Relaxed structures: amorphous SiO2/HfO2 with an oxide layer of 75% U and 25% Nd

Each slab has the added oxide between SiO2 below and HfO2 above. Learned potentials melted, quenched and relaxed it. DFT then relaxed only its middle, for up to 12 steps.

A slab (Hf24Nd2O117Si24U6), relaxed in r2SCAN:
173
Lattice="10.5 0 0 0 10.5 0 0 0 31" pbc="T T F"
O 3.506 0.895 5.465
O 6.03 0.002 5.592
O 0.724 1.404 5.615
O 8.492 1.073 5.693
O 3.828 8.836 5.904
Si 4.524 10.298 6.128
Si 2.151 1.126 6.348
Si 7.138 0.727 6.538
Si 9.848 1.529 6.473
O 7.426 4.479 6.521
O 1.508 7.546 6.466
O 4.62 3.964 6.577
O 1.972 4.996 6.674
O 9.909 5.659 6.756
O 9.697 3.078 6.879
Si 2.565 8.672 6.948
O 6.497 2.115 7.109
Si 0.924 6.165 7.14
O 1.912 10.171 7.07
O 2.488 2.455 7.244
Si 6.124 3.7 7.18
Si 3.104 3.962 7.245
Si 8.919 4.444 7.227
O 7.571 10.186 7.722
O 4.598 0.019 7.766
O 9.974 0.565 7.786
O 3.237 8.404 8.423
Si 8.942 10.105 8.604
O 6.092 4.233 8.724
O 3.309 4.565 8.71
O 0.801 6.593 8.709
O 8.658 4.427 8.846
O 9.435 8.549 8.838
Si 4.135 9.627 9.051
O 7.178 6.647 9.5
Si 4.717 4.574 9.641
Si 10.379 7.549 9.633
O 5.416 8.73 9.568
O 8.552 0.246 10.045
Si 8.234 5.52 10
O 4.676 6.166 9.992
O 3.555 0.028 10.211
Si 5.839 7.291 10.175
O 9.548 6.434 10.44
O 0.931 8.268 10.646
O 4.742 3.696 10.996
O 0.317 0.368 11.158
O 7.792 4.696 11.303
Si 9.271 0.891 11.36
O 9.094 2.48 11.422
O 2.297 3.661 11.559
Nd 1.568 5.672 11.602
O 6.092 7.441 11.742
Si 3.694 0.043 11.849
Si 0.904 9.488 11.778
Si 3.678 3.186 12.221
Si 8.839 3.86 12.249
O 3.821 1.554 12.291
O 2.361 9.769 12.348
O 10.222 4.68 12.366
O 4.912 9.668 12.402
O 8.745 0.348 12.793
Si 5.226 8.148 12.923
O 10.444 8.919 12.925
O 3.873 7.345 13.268
O 8.622 6.789 13.62
O 3.832 3.672 13.746
O 1.404 6.025 13.743
O 8.48 3.883 13.835
Si 9.617 9.984 13.879
O 6.306 8.286 14.103
U 9.863 5.37 14.646
Si 7.782 7.812 14.567
O 0.18 0.299 14.751
O 8.617 9.181 14.828
Hf 2.762 6.908 14.969
O 2.112 8.624 15.538
O 0.298 3.415 15.561
O 10.433 6.718 15.709
Nd 3.114 3.094 15.892
O 4.607 6.879 15.883
O 7.621 7.028 15.955
O 2.381 5.345 16.268
Hf 1.141 10.081 16.377
O 8.982 4.714 16.634
O 2.509 0.854 16.914
O 4.895 1.938 17.053
O 6.167 4.888 17.137
U 9.631 3.01 17.192
O 9.867 0.909 17.3
U 5.977 6.933 17.272
O 7.844 2.645 17.888
O 3.811 4.051 17.999
O 0.355 9.302 18.032
O 1.09 3.277 18.177
Hf 4.098 0.639 18.333
Hf 5.924 3.308 18.346
O 2.058 7.308 18.314
O 4.74 9.272 18.306
U 2.55 5.518 18.453
Si 9.686 10.285 18.568
O 4.554 6.604 18.74
O 7.241 7.156 18.677
O 8.263 9.663 18.836
O 5.471 1.523 19.588
O 0.688 5.848 19.744
O 10.19 0.724 19.829
O 2.692 1.321 19.892
O 6.27 4.244 20.013
U 1.097 2.574 20.232
O 9.9 3.513 20.225
O 2.66 4.072 20.198
Hf 4.542 8.256 20.171
O 2.709 9.28 20.163
Hf 7.824 8.23 20.38
O 6.21 9.602 20.402
Hf 1.179 7.756 20.461
O 9.881 8.679 20.535
O 3.128 6.82 20.759
O 8.414 6.405 21.102
O 6.006 7.162 21.1
U 6.18 0.76 21.615
O 8.035 1.227 21.55
Hf 6.492 5.268 21.647
Hf 9.864 5.179 21.652
Hf 9.824 10.367 21.747
Hf 2.756 0.063 21.75
O 1.007 1.336 21.898
Hf 2.718 5.242 21.859
O 4.426 1.416 22.048
O 0.911 6.565 22.084
O 4.405 9.35 22.142
O 1.081 3.953 22.198
O 4.583 4.518 22.244
O 1.124 9.32 22.217
O 8.1 9.29 22.216
O 8.117 4.167 22.291
O 2.81 0.018 23.882
O 6.314 0.019 23.884
O 9.815 0.02 23.878
O 2.802 5.27 23.875
O 6.306 5.269 23.87
O 9.817 5.269 23.875
O 2.813 2.742 24.075
O 6.318 2.744 24.072
O 9.816 2.743 24.077
O 2.809 7.994 24.076
O 6.311 7.993 24.067
O 9.81 7.995 24.07
Hf 1.064 3.86 24.363
Hf 4.563 3.859 24.356
Hf 8.067 3.858 24.359
Hf 1.06 9.111 24.363
Hf 4.561 9.111 24.366
Hf 8.062 9.111 24.362
Hf 2.815 1.274 25.466
Hf 6.316 1.276 25.466
Hf 9.816 1.272 25.466
Hf 2.807 6.521 25.46
Hf 6.309 6.523 25.455
Hf 9.81 6.525 25.46
O 1.06 5.231 25.837
O 4.557 5.23 25.825
O 8.06 5.233 25.826
O 1.062 10.48 25.838
O 4.564 10.481 25.839
O 8.069 10.48 25.836
O 1.066 2.423 25.893
O 4.567 2.423 25.886
O 8.065 2.424 25.893
O 1.056 7.673 25.89
O 4.561 7.67 25.888
O 8.057 7.673 25.887

A slab (Hf24Nd2O117Si24U6), relaxed in r2SCAN:
173
Lattice="10.5 0 0 0 10.5 0 0 0 30" pbc="T T F"
O 4.682 3.587 5.171
O 5.248 6.187 5.248
O 3.889 1.062 5.255
O 7.399 4.626 5.283
O 4.439 8.883 5.345
O 2.062 2.992 5.608
O 0.279 1.008 5.688
Si 5.783 4.693 5.666
Si 3.622 2.554 5.894
O 9.86 3.636 5.859
O 8.658 9.953 5.944
O 9.553 6.292 6.017
Si 5.192 7.603 6.043
Si 4.602 10.347 6.052
O 6.201 0.14 6.22
Si 0.587 2.57 6.18
Si 8.778 4.847 6.183
O 6.732 8.081 6.32
O 0.325 8.695 6.455
Si 10.162 10.208 6.485
Si 7.301 9.563 6.723
Si 10.303 7.266 7.108
O 5.727 4.439 7.259
O 4.367 7.405 7.413
O 3.867 2.398 7.514
O 4.069 10.345 7.598
O 8.222 4.952 7.73
O 1.017 6.368 7.724
O 0.714 2.523 7.795
O 10.142 0.188 8.039
O 7.586 9.566 8.325
Si 6.739 4.906 8.416
O 9.318 7.638 8.353
Si 4.22 1.172 8.54
Si 10.347 1.604 8.806
Si 4.479 6.776 8.887
O 8.869 2.21 9.026
O 5.897 6.055 9.111
O 5.619 1.31 9.344
O 3.106 5.954 9.25
Si 1.457 6.115 9.272
Si 8.479 8.612 9.326
O 3.108 1.247 9.677
O 7.038 3.922 9.701
O 0.463 4.953 9.845
O 4.694 8.088 9.845
O 0.563 1.533 10.245
O 1.089 7.366 10.213
Si 8.165 2.931 10.273
O 7.383 7.911 10.267
O 9.606 9.234 10.328
O 1.723 9.761 10.505
Si 1.956 0.827 10.697
Si 5.94 1.019 10.915
Si 5.932 8.351 10.867
Si 0.56 8.716 10.878
O 7.398 1.783 11.219
O 6.084 9.951 11.176
O 9.284 3.466 11.341
Si 10.411 4.8 11.412
O 4.933 1.655 11.971
O 9.466 5.878 12.108
O 2.348 1.198 12.204
O 1.291 4.521 12.175
O 5.623 7.542 12.177
O 0.497 8.661 12.474
Si 3.663 1.801 12.99
O 3.438 3.32 13.341
Nd 8.517 1.939 13.514
O 3.903 6.306 13.716
Si 5.319 7.112 13.723
Hf 2.423 5.015 13.76
Si 0.526 8.043 13.958
O 1.124 6.59 14.108
O 6.519 6.167 14.173
O 3.881 0.788 14.289
O 10.409 3.984 14.34
Nd 8.655 5.859 14.263
O 9.469 8.019 14.514
O 5.31 8.547 14.53
O 6.639 1.27 14.625
O 9.236 0.271 14.846
O 1.165 9.206 14.934
O 1.142 1.739 14.993
O 8.121 3.55 15.061
Hf 5.601 10.231 15.5
O 4.863 3.465 15.564
O 2.207 4.287 15.717
U 2.225 0.381 15.775
Hf 6.67 2.756 16.194
U 0.127 3.562 16.161
U 9.393 9.431 16.235
O 7.311 9.596 16.447
O 3.681 9.859 16.515
O 10.499 5.462 16.725
O 7.545 6.17 16.928
O 0.398 0.272 17.017
O 3.124 1.895 16.976
O 5.576 1.166 17.124
U 3.79 3.89 17.142
O 8.168 1.756 17.227
O 4.172 5.755 17.235
O 10.309 8.056 17.164
O 0.634 2.743 17.776
O 6.058 3.919 17.799
O 9.055 4.383 18.509
O 2.12 5.031 18.614
Hf 0.434 6.504 18.611
O 2.146 7.679 18.612
U 7.343 5.65 18.679
O 9.095 9.921 18.667
U 7.291 0.697 18.785
Hf 4.095 0.861 18.844
O 5.547 9.767 18.776
O 2.134 0.104 18.868
Hf 0.208 0.939 19.044
O 9.024 6.997 19.035
O 5.625 6.971 19.071
Hf 3.677 6.486 19.174
O 3.496 2.782 19.257
O 5.924 1.728 19.617
O 8.849 1.824 19.731
O 0.665 2.503 20.32
Hf 9.366 3.668 20.35
Hf 2.176 3.863 20.314
Hf 2.103 9.084 20.273
O 0.448 7.801 20.355
Hf 5.71 8.625 20.432
Hf 9.075 8.618 20.385
O 7.566 4.858 20.54
O 0.381 5.089 20.589
O 3.777 7.924 20.598
O 3.674 5.223 20.727
O 7.387 10.168 20.689
O 0.316 10.301 20.723
O 3.856 10.481 20.715
O 7.394 7.639 20.787
O 2.12 3.952 22.408
O 5.619 3.952 22.407
O 9.114 3.954 22.41
O 2.13 9.202 22.404
O 5.631 9.202 22.409
O 9.125 9.204 22.405
O 2.122 1.231 22.598
O 5.624 1.23 22.605
O 9.123 1.234 22.602
O 2.124 6.481 22.602
O 5.626 6.481 22.604
O 9.125 6.481 22.603
Hf 0.372 0.119 22.884
Hf 3.873 0.117 22.888
Hf 7.374 0.117 22.891
Hf 0.373 5.368 22.891
Hf 3.874 5.368 22.889
Hf 7.373 5.366 22.892
Hf 2.12 2.703 23.991
Hf 5.62 2.705 23.993
Hf 9.12 2.704 23.995
Hf 2.127 7.955 23.99
Hf 5.628 7.955 23.994
Hf 9.127 7.955 23.991
O 0.372 1.556 24.415
O 3.868 1.56 24.414
O 7.372 1.557 24.419
O 0.365 3.999 24.364
O 3.869 4.002 24.365
O 7.363 3.999 24.368
O 0.377 6.809 24.418
O 3.875 6.811 24.414
O 7.377 6.807 24.419
O 0.376 9.251 24.357
O 3.878 9.253 24.365
O 7.379 9.251 24.367

A slab (Hf24Nd2O117Si24U6), relaxed in r2SCAN:
173
Lattice="10.5 0 0 0 10.5 0 0 0 30" pbc="T T F"
O 6.951 3.549 5.115
O 6.337 0.711 5.185
O 8.089 6.135 5.441
O 4.456 2.57 5.486
O 9.718 8.455 5.497
Si 6.037 2.273 5.626
O 1.895 8.942 5.649
O 7.079 8.586 5.667
O 0.237 0.528 5.792
Si 8.378 7.651 6.032
O 2.039 2.406 6.122
Si 7.242 4.876 6.087
Si 0.393 9.435 6.091
Si 6.135 9.835 6.106
O 3.613 6.975 6.176
O 4.548 9.423 6.156
O 5.799 5.492 6.481
Si 3.227 8.515 6.504
O 9.952 2.892 6.613
Si 0.662 1.818 6.698
Si 3.451 2.865 6.741
O 3.433 4.455 7.023
Si 4.321 5.8 7.047
O 6.229 2.314 7.224
O 8.01 4.345 7.432
O 8.595 7.397 7.62
O 6.647 10.227 7.604
O 0.296 9.447 7.704
Si 8.977 3.139 7.896
O 2.76 8.645 8.078
Si 6.831 1.205 8.225
O 3.767 2.085 8.158
O 0.946 1.65 8.309
O 8.358 1.677 8.327
O 4.397 6.359 8.543
Si 1.286 8.733 8.765
O 0.512 7.299 8.942
Si 9.353 7.302 9.08
O 9.769 3.51 9.239
O 5.133 4.055 9.334
Si 4.715 2.496 9.451
O 5.968 1.455 9.551
Si 0.498 2.527 9.582
Si 4.577 5.473 9.909
O 1.649 3.549 9.977
O 8.893 8.618 9.954
O 9.058 6.022 10.07
O 1.457 9.564 10.133
O 0.156 1.438 10.738
O 3.161 5.424 10.711
O 4.081 2.409 10.896
O 5.598 6.041 10.997
Si 1.107 0.224 11.207
Si 1.945 4.521 11.237
O 6.792 8.155 11.479
Si 8.341 8.5 11.492
O 0.731 5.547 11.617
Si 9.592 5.842 11.64
O 2.461 0.78 11.846
Si 5.527 7.306 12.041
O 4.093 8.013 12.001
O 9.331 7.381 12.218
Si 3.284 2.135 12.251
O 8.427 9.897 12.332
O 2.326 3.468 12.424
O 0.439 9.899 12.41
O 8.943 4.761 12.632
Nd 2.171 8.279 13.021
O 5.846 9.911 13.403
O 4.224 1.777 13.486
O 5.857 6.837 13.568
U 9.495 0.101 13.948
O 1.046 1.399 14.317
O 2.195 6.516 14.352
O 8.776 2.123 14.53
O 2.964 9.798 14.569
U 4.946 0.139 14.755
U 8.738 4.238 14.812
O 3.192 3.912 14.906
O 0.3 9.459 14.892
O 6.671 4.357 15.037
O 8.399 6.118 15.114
O 0.095 4.411 15.316
O 8.184 10.067 15.253
Hf 6.29 6.41 15.393
O 6.386 1.425 15.696
U 1.623 0.557 15.863
U 2.417 5.257 15.854
O 3.881 1.125 16.102
O 5.567 8.654 16.052
O 4.659 5.61 16.254
O 10.102 0.914 16.475
Nd 5.151 3.201 16.533
Hf 8.114 1.15 16.745
O 7.928 3.116 17.157
O 1.961 6.564 17.189
O 7.302 7.232 17.208
O 2.513 3.258 17.25
O 2.031 10.031 17.348
Si 6.401 8.595 17.413
O 7.073 10.052 17.861
O 5.789 2.23 18.698
O 5.779 8.108 18.848
O 8.392 1.178 19.019
O 0.812 1.487 19.05
O 3.399 4.993 19.041
O 6.165 4.998 19.019
O 8.669 5.071 18.997
O 3.327 1.414 19.07
O 0.871 4.916 19.057
O 3.283 8.471 19.119
U 2.175 3.219 19.195
Hf 7.492 3.355 19.183
O 0.794 8.453 19.156
Hf 7.462 6.669 19.305
Hf 2.161 6.775 19.287
O 8.336 8.633 19.367
Hf 2.218 10.163 19.434
Si 7.758 10.193 19.589
Hf 4.918 1.557 20.422
Hf 10.045 1.465 20.597
O 8.995 3.188 20.636
Hf 4.839 4.988 20.559
Hf 10.038 5.008 20.562
Hf 4.746 8.418 20.551
Hf 10.014 8.453 20.631
O 6.392 10.323 20.552
O 3.733 3.223 20.782
O 3.682 6.702 20.808
O 8.941 6.716 20.814
O 3.822 10.243 20.811
O 8.927 10.283 20.892
O 1.019 3.205 21.014
O 6.297 3.215 21.014
O 0.973 6.673 21.007
O 6.242 6.746 21
O 0.978 10.258 21.049
O 5.142 1.482 22.676
O 10.393 1.482 22.67
O 5.142 4.982 22.677
O 10.393 4.983 22.671
O 5.143 8.481 22.676
O 10.394 8.481 22.672
O 2.42 1.477 22.872
O 7.668 1.477 22.872
O 2.42 4.977 22.87
O 7.669 4.978 22.871
O 2.422 8.477 22.868
O 7.671 8.476 22.872
Hf 1.308 3.227 23.155
Hf 6.557 3.228 23.16
Hf 1.308 6.727 23.154
Hf 6.557 6.727 23.16
Hf 1.308 10.227 23.155
Hf 6.558 10.226 23.161
Hf 3.893 1.476 24.261
Hf 9.146 1.477 24.256
Hf 3.892 4.976 24.26
Hf 9.145 4.977 24.257
Hf 3.893 8.476 24.259
Hf 9.146 8.475 24.258
O 5.189 3.229 24.634
O 10.44 3.228 24.627
O 5.189 6.73 24.634
O 10.441 6.73 24.629
O 5.189 10.229 24.633
O 10.44 10.231 24.628
O 2.748 3.228 24.682
O 8 3.228 24.682
O 2.747 6.727 24.682
O 8 6.726 24.685
O 2.748 10.227 24.683
O 8 10.227 24.684

A slab (Hf24Nd2O117Si24U6), relaxed in r2SCAN:
173
Lattice="10.5 0 0 0 10.5 0 0 0 30" pbc="T T F"
O 7.549 8.555 5.098
O 10.416 8.448 5.235
O 9.002 6.321 5.279
O 5.518 10.246 5.442
O 6.22 2.295 5.629
Si 8.935 7.883 5.639
O 3.552 1.296 5.739
O 8.865 1.651 5.823
O 2.024 6.709 5.892
O 2.268 9.375 5.851
O 0.997 1.225 5.968
O 0.493 4.634 6.038
Si 5.123 1.172 6.12
O 8.237 4.099 6.089
Si 1.264 8.144 6.138
Si 6.49 9.203 6.177
Si 7.66 2.62 6.341
Si 9.44 5.14 6.307
Si 2.34 0.419 6.374
Si 10.136 1.412 6.793
Si 1.809 5.321 6.758
O 5.609 8.139 7.032
O 3.163 4.462 7.06
O 8.773 8.165 7.247
O 7.305 10.165 7.225
O 9.89 0.076 7.671
O 0.75 8.021 7.687
O 5.156 1.197 7.757
O 10.246 2.674 7.821
O 9.471 5.821 7.785
O 7.465 2.416 7.946
Si 8.641 9.618 7.949
O 2.434 0.303 7.983
O 1.423 5.681 8.311
O 5.323 3.706 8.458
Si 4.047 4.688 8.452
O 4.529 6.225 8.464
Si 0.167 6.698 8.484
Si 5.025 7.752 8.508
Si 6.013 2.256 8.654
O 3.753 8.69 8.925
Si 2.954 10.048 9.303
Si 10.212 2.827 9.449
O 6.263 7.787 9.534
O 8.345 9.438 9.521
O 3.351 4.215 9.82
O 1.234 2.617 10.001
O 9.718 4.289 9.952
O 10.353 6.821 10.074
O 3.889 0.529 10.181
O 9.25 1.778 10.221
O 6.115 1.852 10.199
O 1.656 9.759 10.241
Si 7.186 8.746 10.467
Si 2.238 3.624 10.791
Si 10.388 5.412 10.907
Si 5.289 0.696 10.976
O 6.095 9.837 10.981
O 1.398 4.938 11.242
O 7.914 8.048 11.681
Si 9.244 1.473 11.819
Si 1.235 9.98 11.779
O 10.369 0.306 12.031
O 2.876 2.807 12.035
O 7.892 0.851 12.4
O 9.677 5.488 12.386
O 4.88 1.174 12.497
O 0.992 8.55 12.51
O 2.43 0.206 12.63
O 9.616 2.851 12.621
Si 3.325 1.544 12.956
Si 10.002 4.203 13.414
Nd 9.223 8.302 13.396
O 1.076 4.139 13.745
O 6.289 9.55 13.921
O 6.747 5.01 14.17
O 3.125 6.799 14.212
U 6.979 0.627 14.371
O 3.243 1.818 14.539
U 2.159 8.499 14.53
O 8.095 2.054 14.819
O 0.571 6.905 14.771
O 5.627 2.621 14.859
O 9.314 4.534 14.854
O 0.802 9.764 14.945
Hf 1.967 5.312 14.961
O 3.77 9.591 14.955
O 8.714 10.003 14.956
O 8.475 7.179 15.354
U 7.213 4.026 15.592
O 3.206 4.098 15.851
U 4.204 2.526 16.34
O 5.694 0.817 16.514
U 9.706 6.334 16.5
Hf 9.982 10.277 16.594
O 1.011 5.219 16.748
O 2.421 8.226 16.687
O 5.432 8.163 16.704
O 0.529 1.365 16.845
O 5.491 4.285 16.756
O 10.289 8.258 17.111
U 4.298 9.484 17.065
O 3.195 0.678 17.264
O 7.569 2.919 17.277
O 8.009 5.434 17.301
O 8.364 0.025 17.769
Hf 6.858 1.192 18.354
O 2.778 3.092 18.352
Hf 1.347 8.119 18.643
O 0.546 10.039 18.625
Hf 1.391 1.445 18.672
O 5.429 2.744 18.706
Hf 6.541 4.587 18.748
O 5.445 6.158 18.713
O 10.482 6.271 18.658
O 0.202 3.134 18.775
O 5.625 10.123 18.799
O 3.111 9.095 19.049
Hf 1.539 4.722 19.052
O 2.567 6.533 19.113
O 8.047 1.626 19.913
O 8.236 4.674 19.939
O 8.142 7.872 20.012
O 2.966 1.11 20.098
Nd 9.172 9.888 20.081
Hf 4.099 2.795 20.276
Hf 9.461 2.98 20.337
Hf 4.273 6.285 20.255
Hf 9.32 6.444 20.35
Hf 4.346 10.004 20.364
O 2.979 4.506 20.473
O 0.215 1.33 20.649
O 0.341 8.043 20.588
O 5.527 4.559 20.7
O 0.279 4.699 20.783
O 5.064 8.116 20.824
O 5.43 1.204 20.86
O 4.292 2.907 22.425
O 9.544 2.91 22.416
O 4.293 6.404 22.425
O 9.545 6.402 22.415
O 4.297 9.903 22.423
O 9.548 9.902 22.415
O 1.572 2.898 22.617
O 6.819 2.903 22.62
O 1.572 6.398 22.619
O 6.821 6.401 22.621
O 1.575 9.899 22.614
O 6.822 9.901 22.616
Hf 0.462 1.148 22.899
Hf 5.709 1.151 22.909
Hf 0.459 4.649 22.902
Hf 5.707 4.652 22.91
Hf 0.462 8.148 22.9
Hf 5.71 8.152 22.909
Hf 3.043 2.897 24.009
Hf 8.297 2.902 24.003
Hf 3.044 6.397 24.009
Hf 8.298 6.4 24.004
Hf 3.044 9.898 24.007
Hf 8.298 9.9 24.001
O 1.897 1.146 24.431
O 4.34 1.151 24.381
O 7.152 1.151 24.43
O 9.592 1.154 24.369
O 1.897 4.646 24.432
O 4.338 4.652 24.384
O 7.15 4.651 24.434
O 9.59 4.654 24.376
O 1.897 8.15 24.431
O 4.34 8.15 24.38
O 7.151 8.153 24.431
O 9.592 8.15 24.372

A slab (Hf24Nd2O117Si24U6), relaxed in r2SCAN:
173
Lattice="10.5 0 0 0 10.5 0 0 0 30" pbc="T T F"
O 5.884 4.93 5.069
O 6.747 2.186 5.156
O 7.482 9.965 5.222
O 4.007 6.961 5.354
O 6.456 7.503 5.367
O 4.28 2.982 5.519
O 2.395 1.121 5.638
O 2.08 8.963 5.562
Si 5.82 3.424 5.725
O 1.711 3.65 5.722
O 1.597 6.34 5.691
Si 5.43 6.338 5.797
Si 7.099 0.85 6.022
Si 2.645 7.499 6.044
Si 7.484 8.54 6.034
O 9.919 5.189 6.141
O 8.898 7.745 6.08
Si 2.865 2.581 6.159
Si 1.023 4.974 6.333
Si 1.762 10.338 6.392
O 0.201 0.15 6.722
O 5.765 0.5 6.922
O 8.332 1.097 7.042
Si 9.241 6.435 6.971
O 6.34 3.605 7.266
O 5.428 6.012 7.412
O 2.886 7.628 7.648
O 7.07 8.876 7.582
O 7.943 5.783 7.662
O 3.097 2.569 7.758
O 2.472 10.2 7.836
Si 9.657 0.679 7.852
O 1.308 4.886 7.935
Si 6.574 5.019 8.049
O 10.321 6.966 8.092
Si 6.027 9.979 8.172
O 10.076 2.051 8.647
Si 2.525 3.887 8.629
Si 3.154 8.936 8.57
O 4.735 9.194 8.7
O 9.233 10.069 8.944
O 3.909 4.588 9.094
O 6.715 0.228 9.412
O 6.373 4.804 9.638
Si 10.169 6.795 9.76
O 2.418 8.967 10.006
Si 8.147 0.023 10.08
O 1.938 3.428 10.061
Si 5.004 4.119 10.221
O 8.671 6.29 10.231
Si 10.181 1.883 10.297
O 3.411 0.801 10.428
O 5.306 2.53 10.387
O 0.701 5.735 10.441
O 0.811 0.752 10.597
O 10.412 8.19 10.593
O 8.716 1.345 10.779
Si 2.167 10.348 10.887
O 10.206 3.304 11.076
Si 0.989 4.28 11.069
O 8.136 9.358 11.201
Si 4.635 1.367 11.306
O 6.465 7.346 11.526
Si 7.833 6.436 11.625
O 4.484 4.613 11.667
O 5.584 0.126 11.799
Si 9.521 8.689 11.849
O 2.253 9.965 12.417
O 7.464 5.163 12.537
O 1.599 4.333 12.585
O 8.856 7.391 12.556
O 4.033 2.029 12.677
U 6.266 8.957 12.935
O 10.063 9.723 12.932
U 3.637 4.029 13.543
O 9.754 2.311 13.787
O 7.54 10.338 13.808
O 4.323 5.841 13.99
O 4.74 9.235 13.99
Hf 6.38 5.48 14.173
Nd 2.996 0.287 14.279
O 9.924 5.557 14.307
O 6.794 7.471 14.255
O 2.284 2.521 14.432
O 5.382 3.653 14.393
U 9.359 0.23 14.702
U 0.437 3.563 14.71
O 0.832 10.351 15.175
O 1.96 4.73 15.359
O 9.076 8.826 15.597
O 7.554 5.349 15.744
U 9.224 6.606 15.74
O 0.094 2.253 16.152
O 8.311 0.769 16.268
O 0.805 7.235 16.284
O 3.103 9.685 16.422
O 10.266 4.818 16.736
Hf 1.192 9.154 16.869
O 6.071 9.503 17.04
O 5.123 1.684 17.397
O 8.844 7.173 17.548
U 1.528 5.42 17.553
Hf 7.837 9.49 17.78
O 10.14 10.069 17.849
Hf 4.431 10.36 17.853
Nd 9.325 2.055 18.177
O 3.562 3.61 18.237
O 2.938 6.355 18.203
Si 4.985 2.874 18.519
O 2.486 0.49 18.669
O 1.666 8.551 18.698
O 1.097 3.785 18.811
O 6.278 3.772 18.904
O 7.593 0.543 19.032
O 0.386 6.258 19.169
O 7.303 8.084 19.166
Hf 2.399 2.326 19.474
O 9.066 3.807 19.622
O 0.337 1.502 19.717
O 5.04 9.761 19.681
Hf 9.028 7.085 19.838
Hf 0.713 10.078 19.817
O 4.578 1.963 19.871
O 4.158 7.231 20.294
Hf 2.294 7.489 20.33
O 9.807 8.742 20.293
Hf 7.405 4.237 20.534
Hf 6.197 0.709 20.662
Hf 5.897 7.942 20.689
Hf 0.382 4.465 20.773
O 6.944 6.193 20.946
O 2.012 9.319 21.15
O 7.144 2.419 21.23
O 1.874 2.902 21.226
O 9.341 5.693 21.208
O 1.823 5.788 21.224
O 7.002 9.54 21.316
O 0.541 0.75 22.864
O 5.792 0.747 22.866
O 0.537 4.237 22.875
O 5.788 4.237 22.868
O 0.539 7.736 22.864
O 5.79 7.737 22.862
O 3.066 0.74 23.055
O 8.316 0.743 23.062
O 3.062 4.236 23.068
O 8.313 4.24 23.071
O 3.062 7.734 23.053
O 8.313 7.742 23.059
Hf 1.95 9.488 23.341
Hf 7.2 9.492 23.349
Hf 1.946 2.487 23.354
Hf 7.197 2.491 23.356
Hf 1.945 5.984 23.353
Hf 7.198 5.99 23.351
Hf 4.532 0.737 24.446
Hf 9.785 0.741 24.449
Hf 4.53 7.734 24.441
Hf 9.782 7.74 24.446
Hf 4.533 4.235 24.451
Hf 9.781 4.239 24.457
O 0.574 2.487 24.828
O 5.821 2.489 24.825
O 0.572 5.992 24.825
O 5.821 5.989 24.818
O 0.573 9.492 24.808
O 5.821 9.488 24.813
O 3.382 2.483 24.88
O 8.634 2.49 24.885
O 3.383 5.99 24.877
O 8.632 5.995 24.879
O 3.383 9.485 24.866
O 8.634 9.491 24.877
